Crystal record: Y2AlP3 (P-6m2)

Y2AlP3 was built from Y2InAs3 (P-6m2; itself a randomly generated crystal) by replacing As by P, then replacing In by Al.

The geometry is from PBEsol (VASP, 450 eV cutoff) under symmetry constraints. Values from the machine-learned potential PET-OMAD-S follow a separate relaxation.

Computing times, on virtual CPUs of a shared server
Method | k-points | One run
PBEsol (VASP) | 11×11×4 | 81 s on 1 CPU
PET-OMAD-S | n/a | under 1 s on 1 CPU
One run is the wall time to compute the 6-atom cell from scratch, at fixed geometry with those k-points, plus any analysis of its bands, orbitals and charges, which differs between methods.

A machine-learned potential finds that this structure, once disturbed, distorts and gains at least 97 meV per atom. The density of states is a broadened average over interpolated bands, and can be 20% or more from the value at the Fermi level itself. The formation energy's elemental references include orthorhombic P.

{"space_group": "P-6m2 (No. 187)", "abc_angstrom": [3.797, 3.797, 9.821], "angles": [90, 90, 120], "sites": [["P", "2h", 0.3333, 0.6667, 0.3523], ["P", "1a", 0, 0, 0], ["Y", "2i", 0.6667, 0.3333, 0.1777], ["Al", "1f", 0.6667, 0.3333, 0.5]]}

Method | Formation energy (eV/atom) | Volume per atom (Å³) | Density of states at E_F (states/eV per atom)
PBEsol | −1.012 | 20.43 | 0.20
PET-OMAD-S | −1.034 | 20.35 | n/a

It has no band gap in PBEsol, and the states at the Fermi level are mainly P p and Y d.

At 0 K, PET-OMAD-S finds it unstable against strain.